Relaxed structures from a DFT study of B substituting for Si at the coincidence interface of tetragonal MoSi2(110) with Si-terminated 3C-SiC(111)

They can include metastable forms and reference structures, such as a clean host or a free molecule. Learned potentials proposed many of the starting structures, and made any amorphous part.

A periodic cell (BC36Mo24Si83), relaxed in r2SCAN with the first 30 atoms held:
144
Lattice="9.0347 0 0 4.4959 7.8367 0 -0.4958 0.0552 24.0466" pbc="T T T"
Si 1.462 2.623 20.817
Si 4.448 2.596 20.824
Si 2.939 5.212 20.77
Si 4.48 7.847 20.835
Si 7.48 7.832 20.814
Si 10.461 7.825 20.773
Si 7.458 2.603 20.939
Si 5.952 5.205 20.933
Si 8.965 5.215 20.911
C 11.989 6.964 21.324
C 2.941 1.724 21.387
C 5.919 1.68 21.503
C 4.384 4.33 21.497
C 7.455 4.339 21.492
C 10.521 4.354 21.494
C 8.992 6.992 21.493
C 9.02 1.738 21.565
C 5.98 6.989 21.563
Si 11.907 6.914 23.203
Si 2.877 1.684 23.277
Si 9.576 2.962 23.502
Mo 2.838 4.301 23.549
Si 7.32 6.858 23.499
Mo 5.127 0.347 23.55
Mo 0.604 0.367 23.583
Si 7.329 1.659 23.645
Si 5.136 2.99 23.623
Si 5.071 5.556 23.643
Mo 7.377 4.29 23.733
Si 9.638 5.598 23.667
Si 2.205 0.946 1.711
Si 2.234 3.564 1.742
Si 4.482 7.497 1.715
Si 8.988 7.503 1.739
Si 6.725 0.925 1.776
Mo 4.47 2.257 1.785
Mo 8.996 2.262 1.816
Si 6.738 3.57 1.833
Si 4.435 4.874 1.776
Si 8.988 4.873 1.83
Mo 6.726 6.18 1.815
Mo 11.248 6.182 1.813
Mo 5.611 0.298 4.046
Si 3.355 1.605 4.024
Si 7.882 1.607 4.042
Si 5.587 2.898 4.038
Si 10.114 2.901 4.047
Si 5.606 5.526 4.037
Si 10.135 5.53 4.038
Si 7.843 6.821 4.039
Si 12.363 6.821 4.048
Mo 1.094 0.295 4.051
Mo 3.341 4.21 4.051
Mo 7.861 4.214 4.076
Si 2.203 0.934 6.299
Si 6.739 0.939 6.298
Mo 4.477 2.245 6.289
Mo 8.998 2.244 6.321
Si 2.216 3.559 6.327
Si 6.751 3.563 6.337
Si 4.454 4.85 6.31
Si 8.987 4.853 6.33
Mo 6.722 6.166 6.309
Mo 11.24 6.167 6.301
Si 4.472 7.473 6.314
Si 8.991 7.474 6.294
Mo 5.624 0.283 8.515
Si 3.334 1.593 8.522
Mo 3.323 4.199 8.544
Si 7.852 6.794 8.546
Mo 1.084 0.269 8.581
Si 7.893 1.593 8.605
Si 5.62 2.899 8.55
Mo 7.865 4.191 8.589
Si 5.61 5.51 8.591
Si 12.353 6.796 8.598
Si 10.081 2.884 8.683
Si 10.106 5.492 8.662
Mo 4.486 2.259 10.628
Si 8.983 7.502 10.678
Si 2.287 0.906 10.785
Si 6.674 0.906 10.785
Si 4.485 4.832 10.768
Mo 11.237 6.127 10.777
Mo 6.763 6.158 10.79
Si 2.232 3.543 10.888
Si 6.775 3.55 10.868
Si 4.473 7.407 10.881
Mo 9.021 2.107 10.98
B 8.991 5.494 11.199
Si 4.464 2.595 13.125
Si 2.917 5.245 13.197
Si 8.985 5.206 13.195
Si 6.027 5.273 13.214
Si 7.405 7.784 13.224
Si 10.502 7.828 13.219
Si 1.426 2.652 13.253
Si 7.504 2.678 13.265
Si 4.465 7.859 13.33
C 2.941 1.729 13.819
C 5.997 1.752 13.844
C 4.472 4.366 13.8
C 8.969 6.976 13.836
C 8.982 1.766 13.933
C 7.492 4.387 13.945
C 10.479 4.369 13.922
C 11.993 6.981 13.917
C 5.937 6.979 13.975
Si 2.954 1.74 15.73
Si 4.469 4.362 15.729
Si 5.985 1.752 15.756
Si 8.985 1.759 15.832
Si 7.477 4.366 15.805
Si 10.478 4.357 15.785
Si 5.954 6.973 15.831
Si 8.966 6.973 15.753
Si 11.988 6.973 15.805
C 1.465 0.886 16.431
C 4.466 0.881 16.374
C 7.481 0.88 16.434
C 2.963 3.478 16.377
C 5.968 3.49 16.418
C 4.453 6.088 16.432
C 7.471 6.103 16.444
C 10.467 6.102 16.405
C 8.975 3.495 16.46
Si 1.464 0.879 18.308
Si 4.465 0.872 18.272
Si 7.481 0.874 18.32
Si 2.958 3.478 18.273
Si 5.967 3.484 18.33
Si 8.963 3.487 18.349
Si 4.454 6.09 18.315
Si 7.464 6.083 18.338
Si 10.464 6.092 18.291
C 1.445 2.619 18.939
C 4.459 2.607 18.931
C 2.94 5.215 18.896
C 4.465 7.843 18.945
C 7.462 7.828 18.934
C 10.462 7.834 18.899
C 7.466 2.595 19.004
C 5.945 5.226 18.998
C 8.977 5.228 18.992

A periodic cell (BC36Mo24Si83), relaxed in r2SCAN with the first 30 atoms held:
144
Lattice="9.0347 0 0 4.4959 7.8367 0 -0.4958 0.0552 24.0466" pbc="T T T"
Si 1.462 2.623 20.817
Si 4.448 2.596 20.824
Si 2.939 5.212 20.77
Si 4.48 7.847 20.835
Si 7.48 7.832 20.814
Si 10.461 7.825 20.773
Si 7.458 2.603 20.939
Si 5.952 5.205 20.933
Si 8.965 5.215 20.911
C 11.989 6.964 21.324
C 2.941 1.724 21.387
C 5.919 1.68 21.503
C 4.384 4.33 21.497
C 7.455 4.339 21.492
C 10.521 4.354 21.494
C 8.992 6.992 21.493
C 9.02 1.738 21.565
C 5.98 6.989 21.563
Si 11.907 6.914 23.203
Si 2.877 1.684 23.277
Si 9.576 2.962 23.502
Mo 2.838 4.301 23.549
Si 7.32 6.858 23.499
Mo 5.127 0.347 23.55
Mo 0.604 0.367 23.583
Si 7.329 1.659 23.645
Si 5.136 2.99 23.623
Si 5.071 5.556 23.643
Mo 7.377 4.29 23.733
Si 9.638 5.598 23.667
Si 2.208 0.944 1.711
Si 2.236 3.562 1.74
Si 4.485 7.495 1.714
Si 8.991 7.502 1.74
Si 6.727 0.923 1.776
Mo 4.473 2.256 1.786
Mo 8.998 2.26 1.817
Si 6.741 3.568 1.832
Si 4.437 4.872 1.774
Si 8.989 4.871 1.829
Mo 6.728 6.179 1.816
Mo 11.251 6.18 1.814
Si 3.362 1.602 4.023
Si 7.886 1.602 4.043
Si 5.592 2.893 4.038
Si 10.117 2.896 4.045
Si 5.61 5.523 4.034
Si 10.141 5.528 4.036
Si 7.849 6.819 4.039
Si 12.368 6.819 4.046
Mo 1.099 0.292 4.054
Mo 5.616 0.294 4.051
Mo 3.346 4.207 4.052
Mo 7.866 4.21 4.078
Si 2.211 0.934 6.293
Si 6.743 0.933 6.318
Mo 4.484 2.241 6.295
Mo 9.001 2.242 6.328
Si 2.23 3.555 6.313
Si 6.755 3.551 6.329
Si 4.463 4.848 6.306
Si 8.992 4.845 6.323
Mo 6.728 6.158 6.308
Mo 11.249 6.162 6.304
Si 4.474 7.474 6.318
Si 9.004 7.474 6.308
Mo 5.629 0.277 8.543
Si 3.355 1.585 8.527
Mo 3.346 4.198 8.541
Si 7.846 6.789 8.513
Mo 1.094 0.272 8.578
Si 5.631 2.875 8.57
Si 10.118 2.878 8.629
Mo 7.885 4.193 8.608
Si 5.61 5.498 8.578
Si 10.146 5.506 8.613
Si 12.364 6.817 8.612
Si 7.884 1.585 8.65
Si 8.856 7.395 10.647
Mo 4.516 2.2 10.654
Si 2.264 0.907 10.791
Si 4.487 4.818 10.778
Mo 6.705 6.14 10.78
Mo 11.256 6.19 10.771
Mo 9.141 2.241 10.92
Si 6.757 3.449 10.866
Si 2.274 3.526 10.86
Si 4.491 7.424 10.857
B 6.047 0.508 11.027
Si 9.005 4.853 10.98
Si 4.462 2.599 13.143
Si 10.497 7.862 13.148
Si 2.912 5.249 13.198
Si 6.012 5.282 13.207
Si 7.403 7.774 13.217
Si -0.051 0.034 13.296
Si 1.427 2.635 13.252
Si 7.476 2.685 13.271
Si 8.985 5.198 13.295
C 2.941 1.718 13.825
C 4.464 4.37 13.805
C 8.977 6.981 13.819
C 5.989 1.756 13.86
C 8.962 1.771 13.919
C 10.492 4.353 13.939
C 11.975 6.993 13.89
C 7.468 4.387 13.96
C 5.918 6.99 13.959
Si 2.951 1.736 15.733
Si 4.463 4.363 15.734
Si 8.964 6.975 15.747
Si 5.98 1.752 15.762
Si 8.974 1.76 15.822
Si 7.464 4.365 15.819
Si 10.481 4.351 15.799
Si 5.943 6.978 15.82
Si 11.978 6.977 15.787
C 1.455 0.888 16.425
C 4.462 0.878 16.378
C 7.475 0.879 16.432
C 2.963 3.473 16.386
C 5.958 3.489 16.429
C 4.444 6.092 16.424
C 7.464 6.107 16.436
C 10.464 6.1 16.401
C 8.969 3.495 16.46
Si 1.459 0.879 18.305
Si 4.463 0.87 18.274
Si 7.479 0.873 18.318
Si 2.957 3.476 18.278
Si 5.962 3.484 18.335
Si 8.96 3.487 18.349
Si 4.449 6.092 18.31
Si 7.459 6.086 18.335
Si 10.462 6.092 18.289
C 1.442 2.619 18.939
C 4.457 2.605 18.935
C 2.937 5.215 18.895
C 4.462 7.843 18.944
C 7.458 7.829 18.933
C 10.46 7.834 18.899
C 7.463 2.594 19.004
C 5.941 5.228 18.996
C 8.973 5.229 18.989

A periodic cell (BC36Mo24Si83), relaxed in r2SCAN with the first 30 atoms held:
144
Lattice="9.0347 0 0 4.4959 7.8367 0 -0.4958 0.0552 24.0466" pbc="T T T"
Si 1.462 2.623 20.817
Si 4.448 2.596 20.824
Si 2.939 5.212 20.77
Si 4.48 7.847 20.835
Si 7.48 7.832 20.814
Si 10.461 7.825 20.773
Si 7.458 2.603 20.939
Si 5.952 5.205 20.933
Si 8.965 5.215 20.911
C 11.989 6.964 21.324
C 2.941 1.724 21.387
C 5.919 1.68 21.503
C 4.384 4.33 21.497
C 7.455 4.339 21.492
C 10.521 4.354 21.494
C 8.992 6.992 21.493
C 9.02 1.738 21.565
C 5.98 6.989 21.563
Si 11.907 6.914 23.203
Si 2.877 1.684 23.277
Si 9.576 2.962 23.502
Mo 2.838 4.301 23.549
Si 7.32 6.858 23.499
Mo 5.127 0.347 23.55
Mo 0.604 0.367 23.583
Si 7.329 1.659 23.645
Si 5.136 2.99 23.623
Si 5.071 5.556 23.643
Mo 7.377 4.29 23.733
Si 9.638 5.598 23.667
Si 2.202 0.957 1.718
Si 2.232 3.577 1.749
Si 4.481 7.509 1.723
Si 8.986 7.516 1.747
Si 6.722 0.937 1.783
Mo 4.469 2.27 1.795
Mo 8.994 2.273 1.824
Si 6.737 3.583 1.84
Si 4.433 4.887 1.782
Si 8.984 4.885 1.836
Mo 6.723 6.192 1.824
Mo 11.245 6.194 1.823
Si 3.35 1.628 4.038
Si 5.581 2.92 4.048
Mo 1.089 0.318 4.07
Mo 5.606 0.321 4.064
Si 7.878 1.63 4.056
Si 10.109 2.924 4.057
Mo 3.337 4.234 4.066
Mo 7.857 4.237 4.092
Si 5.602 5.552 4.053
Si 10.132 5.555 4.055
Si 7.838 6.845 4.051
Si 12.359 6.846 4.061
Si 2.196 0.967 6.322
Si 6.731 0.971 6.329
Mo 4.47 2.282 6.31
Mo 8.99 2.283 6.346
Si 2.212 3.595 6.335
Si 6.741 3.596 6.336
Si 4.447 4.89 6.329
Mo 6.719 6.199 6.337
Mo 11.235 6.203 6.325
Si 4.463 7.51 6.34
Si 8.984 7.51 6.316
Si 8.976 4.891 6.354
Mo 5.608 0.331 8.544
Si 3.327 1.631 8.545
Mo 1.057 0.318 8.624
Si 7.885 1.636 8.63
Si 5.607 2.949 8.568
Mo 3.317 4.248 8.563
Si 5.603 5.561 8.593
Si 7.838 6.853 8.605
Si 10.092 2.922 8.672
Mo 7.871 4.239 8.652
Si 10.131 5.566 8.651
Si 12.379 6.87 8.684
Mo 4.47 2.319 10.638
Si 2.225 0.955 10.784
Si 6.694 0.969 10.775
Si 4.455 5.023 10.769
Mo 11.255 6.234 10.796
Mo 6.681 6.254 10.818
Si 8.983 7.565 10.793
Si 2.276 3.605 10.91
Si 6.659 3.613 10.902
Mo 9.009 2.205 10.992
Si 8.995 4.936 10.979
B 4.58 7.412 10.971
Si 4.461 2.568 13.126
Si 4.472 7.781 13.143
Si 1.455 2.624 13.242
Si 2.923 5.212 13.194
Si 6.016 5.248 13.224
Si 7.405 7.741 13.196
Si 10.494 7.781 13.179
Si 7.466 2.657 13.259
Si 8.97 5.173 13.302
C 2.946 1.689 13.814
C 5.985 1.708 13.834
C 8.976 1.715 13.798
C 4.469 4.333 13.808
C 10.488 4.332 13.932
C 8.965 6.943 13.852
C 12.005 6.954 13.869
C 7.468 4.349 13.972
C 5.923 6.958 13.952
Si 2.955 1.716 15.722
Si 5.979 1.725 15.745
Si 4.466 4.339 15.733
Si 8.983 1.726 15.769
Si 7.464 4.34 15.823
Si 10.484 4.332 15.794
Si 5.945 6.953 15.806
Si 8.963 6.95 15.76
Si 11.993 6.95 15.768
C 1.457 0.867 16.405
C 4.463 0.859 16.375
C 7.484 0.858 16.401
C 2.964 3.452 16.381
C 5.96 3.461 16.425
C 8.974 3.46 16.435
C 4.45 6.069 16.422
C 7.463 6.083 16.442
C 10.473 6.082 16.395
Si 1.459 0.868 18.294
Si 4.464 0.86 18.272
Si 7.484 0.861 18.303
Si 2.958 3.464 18.276
Si 5.963 3.469 18.332
Si 8.963 3.468 18.337
Si 4.452 6.079 18.308
Si 7.459 6.072 18.335
Si 10.467 6.08 18.285
C 1.444 2.606 18.935
C 4.458 2.595 18.935
C 2.94 5.204 18.895
C 4.464 7.832 18.937
C 7.458 7.819 18.929
C 10.464 7.824 18.892
C 7.466 2.581 18.997
C 5.942 5.215 18.996
C 8.976 5.215 18.981

A periodic cell (BC36Mo24Si83), relaxed in r2SCAN with the first 30 atoms held:
144
Lattice="9.0347 0 0 4.4959 7.8367 0 -0.4958 0.0552 24.0466" pbc="T T T"
Si 1.462 2.623 20.817
Si 4.448 2.596 20.824
Si 2.939 5.212 20.77
Si 4.48 7.847 20.835
Si 7.48 7.832 20.814
Si 10.461 7.825 20.773
Si 7.458 2.603 20.939
Si 5.952 5.205 20.933
Si 8.965 5.215 20.911
C 11.989 6.964 21.324
C 2.941 1.724 21.387
C 5.919 1.68 21.503
C 4.384 4.33 21.497
C 7.455 4.339 21.492
C 10.521 4.354 21.494
C 8.992 6.992 21.493
C 9.02 1.738 21.565
C 5.98 6.989 21.563
Si 11.907 6.914 23.203
Si 2.877 1.684 23.277
Si 9.576 2.962 23.502
Mo 2.838 4.301 23.549
Si 7.32 6.858 23.499
Mo 5.127 0.347 23.55
Mo 0.604 0.367 23.583
Si 7.329 1.659 23.645
Si 5.136 2.99 23.623
Si 5.071 5.556 23.643
Mo 7.377 4.29 23.733
Si 9.638 5.598 23.667
Si 2.204 0.924 1.703
Si 2.231 3.541 1.728
Si 4.48 7.476 1.702
Si 8.987 7.481 1.729
Si 6.722 0.902 1.767
Mo 4.468 2.234 1.78
Mo 8.992 2.239 1.812
Si 6.736 3.546 1.821
Si 8.984 4.85 1.821
Si 4.432 4.85 1.763
Mo 6.723 6.159 1.81
Mo 11.246 6.158 1.809
Mo 1.09 0.251 4.043
Mo 5.609 0.254 4.041
Si 3.354 1.562 4.008
Si 7.875 1.563 4.033
Si 5.582 2.851 4.027
Si 10.106 2.854 4.027
Mo 3.336 4.167 4.04
Si 5.602 5.483 4.011
Si 10.131 5.487 4.015
Si 7.839 6.781 4.022
Si 12.362 6.781 4.017
Mo 7.853 4.172 4.065
Si 2.196 0.884 6.279
Si 6.723 0.867 6.318
Mo 4.475 2.179 6.285
Mo 8.988 2.179 6.308
Si 2.219 3.482 6.279
Si 6.743 3.499 6.316
Si 4.454 4.784 6.275
Si 8.963 4.785 6.287
Mo 6.716 6.11 6.298
Mo 11.236 6.102 6.282
Si 4.464 7.419 6.283
Si 8.99 7.419 6.272
Si 10.214 5.337 8.442
Mo 5.599 0.194 8.543
Mo 3.331 4.098 8.499
Si 5.589 5.43 8.545
Si 7.743 6.862 8.461
Mo 1.056 0.211 8.579
Si 3.35 1.522 8.554
Si 7.857 1.538 8.599
Si 5.616 2.799 8.551
Si 10.085 2.781 8.631
Mo 7.876 4.13 8.573
Si 12.363 6.726 8.571
B 9.001 6.208 9.839
Mo 4.473 2.226 10.672
Si 4.457 4.744 10.716
Mo 6.711 6.004 10.707
Mo 11.246 6.015 10.691
Si 2.259 0.836 10.774
Si 6.629 0.798 10.815
Si 2.243 3.444 10.851
Si 6.688 3.442 10.876
Si 4.448 7.31 10.88
Mo 9.007 2.11 10.953
Si 8.934 4.7 11.135
Si 2.951 0.057 13.209
Si 6.03 0.103 13.215
Si 4.486 2.687 13.161
Si 2.934 5.321 13.175
Si 6.045 5.331 13.189
Si -0.013 0.109 13.312
Si 1.428 2.679 13.287
Si 7.53 2.703 13.304
Si 9 5.252 13.346
C 4.486 4.448 13.804
C 8.994 7.048 13.796
C 2.967 1.803 13.851
C 6.002 1.829 13.896
C 10.52 4.409 13.946
C 5.974 7.051 13.93
C 12.006 7.055 13.896
C 8.999 1.817 14.009
C 7.485 4.425 13.977
Si 4.48 4.411 15.735
Si 2.968 1.786 15.753
Si 5.995 1.8 15.787
Si 7.48 4.398 15.831
Si 10.501 4.388 15.808
Si 5.974 7.021 15.808
Si 8.979 7.02 15.752
Si 11.999 7.024 15.792
Si 8.997 1.797 15.869
C 1.481 0.92 16.444
C 4.476 0.917 16.387
C 2.983 3.519 16.397
C 5.97 3.533 16.444
C 4.468 6.139 16.416
C 7.483 6.144 16.435
C 10.48 6.142 16.395
C 7.487 0.917 16.453
C 8.988 3.536 16.48
Si 1.473 0.898 18.316
Si 4.471 0.891 18.282
Si 7.486 0.894 18.33
Si 2.968 3.501 18.285
Si 5.971 3.509 18.344
Si 4.462 6.118 18.309
Si 7.47 6.108 18.338
Si 10.471 6.116 18.29
Si 8.97 3.511 18.361
C 1.452 2.638 18.942
C 4.465 2.625 18.939
C 2.948 5.239 18.893
C 7.469 7.847 18.938
C 4.471 7.863 18.947
C 10.467 7.853 18.903
C 7.471 2.615 19.01
C 5.95 5.25 18.997
C 8.983 5.251 18.992

A periodic cell (BC36Mo24Si83), relaxed in r2SCAN with the first 30 atoms held:
144
Lattice="9.0347 0 0 4.4959 7.8367 0 -0.4958 0.0552 24.0466" pbc="T T T"
Si 1.462 2.623 20.817
Si 4.448 2.596 20.824
Si 2.939 5.212 20.77
Si 4.48 7.847 20.835
Si 7.48 7.832 20.814
Si 10.461 7.825 20.773
Si 7.458 2.603 20.939
Si 5.952 5.205 20.933
Si 8.965 5.215 20.911
C 11.989 6.964 21.324
C 2.941 1.724 21.387
C 5.919 1.68 21.503
C 4.384 4.33 21.497
C 7.455 4.339 21.492
C 10.521 4.354 21.494
C 8.992 6.992 21.493
C 9.02 1.738 21.565
C 5.98 6.989 21.563
Si 11.907 6.914 23.203
Si 2.877 1.684 23.277
Si 9.576 2.962 23.502
Mo 2.838 4.301 23.549
Si 7.32 6.858 23.499
Mo 5.127 0.347 23.55
Mo 0.604 0.367 23.583
Si 7.329 1.659 23.645
Si 5.136 2.99 23.623
Si 5.071 5.556 23.643
Mo 7.377 4.29 23.733
Si 9.638 5.598 23.667
Si 2.205 0.955 1.714
Si 2.233 3.574 1.745
Si 4.484 7.507 1.724
Si 8.985 7.513 1.744
Si 6.723 0.935 1.777
Mo 4.469 2.267 1.789
Mo 8.994 2.272 1.816
Si 6.735 3.579 1.837
Si 4.434 4.884 1.776
Si 8.985 4.883 1.831
Mo 6.725 6.189 1.816
Mo 11.247 6.192 1.814
Mo 5.607 0.316 4.05
Si 3.348 1.621 4.041
Si 7.879 1.625 4.044
Si 5.58 2.914 4.047
Si 10.113 2.915 4.05
Si 5.604 5.547 4.042
Si 10.129 5.548 4.038
Si 7.837 6.845 4.045
Si 12.361 6.841 4.046
Mo 1.093 0.315 4.055
Mo 3.338 4.228 4.053
Mo 7.857 4.232 4.077
Si 6.728 0.965 6.307
Mo 4.46 2.266 6.314
Mo 8.992 2.276 6.315
Si 2.214 3.58 6.316
Si 6.744 3.591 6.325
Si 4.449 4.877 6.312
Si 8.976 4.883 6.339
Mo 6.721 6.193 6.311
Mo 11.236 6.194 6.298
Si 4.474 7.507 6.299
Si 8.98 7.505 6.299
Si 2.237 0.983 6.4
Mo 5.593 0.329 8.513
Si 5.583 2.924 8.517
Mo 3.318 4.209 8.529
Mo 1.058 0.305 8.561
Si 7.881 1.641 8.586
B 3.426 1.677 8.55
Si 10.15 2.872 8.629
Mo 7.876 4.235 8.614
Si 5.612 5.544 8.573
Si 10.121 5.546 8.611
Si 12.354 6.84 8.584
Si 7.834 6.922 8.564
Si 2.316 0.991 10.588
Mo 4.462 2.294 10.569
Si 6.671 0.963 10.737
Si 4.464 4.883 10.743
Mo 6.715 6.223 10.786
Mo 11.249 6.199 10.75
Si 8.984 7.535 10.761
Mo 9.003 2.23 10.936
Si 2.249 3.572 10.865
Si 6.691 3.578 10.86
Si 4.482 7.455 10.893
Si 8.987 4.922 10.963
Si 4.458 2.567 13.095
Si 1.43 2.625 13.243
Si 2.921 5.233 13.187
Si 6.016 5.264 13.211
Si 7.402 7.727 13.171
Si 10.491 7.781 13.193
Si 7.493 2.655 13.266
Si 8.971 5.171 13.293
Si 4.466 7.848 13.318
C 2.94 1.685 13.783
C 5.985 1.716 13.819
C 4.467 4.339 13.786
C 8.963 6.941 13.848
C 8.978 1.754 13.929
C 10.493 4.34 13.928
C 11.994 6.964 13.908
C 7.464 4.357 13.965
C 5.931 6.962 13.977
Si 2.952 1.716 15.707
Si 5.98 1.73 15.742
Si 4.465 4.343 15.721
Si 8.983 1.747 15.826
Si 7.465 4.346 15.82
Si 10.483 4.337 15.793
Si 5.951 6.959 15.829
Si 8.962 6.952 15.759
Si 11.986 6.958 15.799
C 1.462 0.873 16.425
C 4.462 0.862 16.367
C 7.477 0.866 16.426
C 2.965 3.454 16.372
C 5.958 3.467 16.419
C 4.45 6.071 16.427
C 7.466 6.086 16.449
C 10.468 6.084 16.405
C 8.973 3.482 16.461
Si 1.463 0.871 18.304
Si 4.463 0.862 18.269
Si 7.48 0.865 18.315
Si 2.958 3.465 18.27
Si 5.963 3.472 18.33
Si 8.962 3.478 18.349
Si 4.452 6.08 18.311
Si 7.461 6.074 18.341
Si 10.464 6.082 18.291
C 1.444 2.611 18.939
C 4.457 2.597 18.933
C 2.939 5.205 18.895
C 4.463 7.835 18.941
C 7.46 7.821 18.934
C 10.46 7.826 18.897
C 7.464 2.586 19.003
C 5.942 5.216 18.997
C 8.976 5.22 18.993

A periodic cell (BC36Mo24Si83), relaxed in r2SCAN with the first 30 atoms held:
144
Lattice="9.0347 0 0 4.4959 7.8367 0 -0.4958 0.0552 24.0466" pbc="T T T"
Si 1.462 2.623 20.817
Si 4.448 2.596 20.824
Si 2.939 5.212 20.77
Si 4.48 7.847 20.835
Si 7.48 7.832 20.814
Si 10.461 7.825 20.773
Si 7.458 2.603 20.939
Si 5.952 5.205 20.933
Si 8.965 5.215 20.911
C 11.989 6.964 21.324
C 2.941 1.724 21.387
C 5.919 1.68 21.503
C 4.384 4.33 21.497
C 7.455 4.339 21.492
C 10.521 4.354 21.494
C 8.992 6.992 21.493
C 9.02 1.738 21.565
C 5.98 6.989 21.563
Si 11.907 6.914 23.203
Si 2.877 1.684 23.277
Si 9.576 2.962 23.502
Mo 2.838 4.301 23.549
Si 7.32 6.858 23.499
Mo 5.127 0.347 23.55
Mo 0.604 0.367 23.583
Si 7.329 1.659 23.645
Si 5.136 2.99 23.623
Si 5.071 5.556 23.643
Mo 7.377 4.29 23.733
Si 9.638 5.598 23.667
Si 2.206 0.949 1.712
Si 2.236 3.57 1.747
Si 4.483 7.5 1.718
Si 8.987 7.507 1.744
Si 6.725 0.929 1.777
Mo 4.471 2.262 1.786
Mo 8.996 2.266 1.816
Si 6.737 3.575 1.836
Si 4.437 4.88 1.778
Si 8.987 4.878 1.831
Mo 6.726 6.184 1.818
Mo 11.248 6.187 1.814
Mo 5.61 0.305 4.048
Si 3.355 1.614 4.026
Si 7.881 1.614 4.043
Si 5.586 2.909 4.042
Si 10.114 2.91 4.044
Si 10.134 5.538 4.04
Mo 1.095 0.303 4.053
Mo 3.343 4.22 4.054
Mo 7.861 4.223 4.078
Si 5.604 5.534 4.052
Si 7.84 6.829 4.051
Si 12.366 6.828 4.05
Si 2.202 0.943 6.304
Si 6.739 0.954 6.306
Mo 4.48 2.259 6.286
Mo 8.997 2.261 6.319
Si 2.22 3.572 6.304
Si 6.746 3.579 6.329
Si 8.977 4.866 6.339
Mo 6.712 6.169 6.336
Mo 11.241 6.181 6.296
Si 4.474 7.482 6.317
Si 8.987 7.487 6.302
Si 4.482 4.88 6.375
Mo 5.631 0.305 8.511
Si 3.348 1.594 8.509
Si 5.607 2.997 8.534
Mo 3.301 4.201 8.516
Mo 1.084 0.269 8.577
Si 7.895 1.614 8.591
Mo 7.86 4.224 8.62
Si 10.128 5.536 8.604
B 5.756 5.63 8.636
Si 7.82 6.805 8.556
Si 12.42 6.783 8.58
Si 10.106 2.896 8.652
Si 4.57 4.916 10.525
Mo 4.491 2.284 10.603
Si 6.695 0.943 10.737
Mo 11.265 6.182 10.737
Si 9.007 7.516 10.724
Si 2.28 0.938 10.761
Mo 6.725 6.19 10.756
Si 2.316 3.592 10.895
Si 6.703 3.567 10.897
Si 4.484 7.423 10.909
Mo 9.03 2.216 10.956
Si 9.008 4.914 10.968
Si 4.46 2.589 13.106
Si 2.918 5.245 13.171
Si 6.019 5.272 13.197
Si 7.4 7.763 13.196
Si 10.494 7.796 13.189
Si 1.433 2.64 13.25
Si 7.484 2.67 13.275
Si 8.973 5.181 13.294
Si 4.457 7.845 13.318
C 2.943 1.71 13.805
C 5.984 1.727 13.827
C 4.469 4.359 13.78
C 8.96 6.957 13.836
C 8.976 1.761 13.914
C 10.493 4.354 13.933
C 11.986 6.972 13.915
C 7.465 4.371 13.968
C 5.933 6.973 13.97
Si 2.952 1.729 15.72
Si 5.979 1.738 15.746
Si 4.465 4.355 15.715
Si 8.981 1.753 15.821
Si 10.483 4.346 15.794
Si 7.465 4.355 15.821
Si 5.949 6.966 15.825
Si 8.961 6.962 15.758
Si 11.983 6.965 15.799
C 1.46 0.88 16.423
C 4.462 0.87 16.371
C 7.477 0.874 16.427
C 2.966 3.467 16.376
C 5.957 3.476 16.419
C 4.449 6.08 16.426
C 7.465 6.095 16.447
C 10.465 6.093 16.406
C 8.972 3.488 16.459
Si 1.461 0.875 18.303
Si 4.463 0.867 18.271
Si 7.48 0.87 18.316
Si 2.958 3.472 18.272
Si 5.962 3.477 18.329
Si 8.962 3.482 18.349
Si 4.452 6.085 18.311
Si 7.46 6.079 18.34
Si 10.463 6.087 18.292
C 1.444 2.615 18.938
C 4.457 2.601 18.933
C 2.939 5.21 18.895
C 4.463 7.839 18.942
C 7.459 7.825 18.933
C 10.46 7.83 18.898
C 7.464 2.591 19.003
C 5.942 5.221 18.997
C 8.975 5.224 18.992
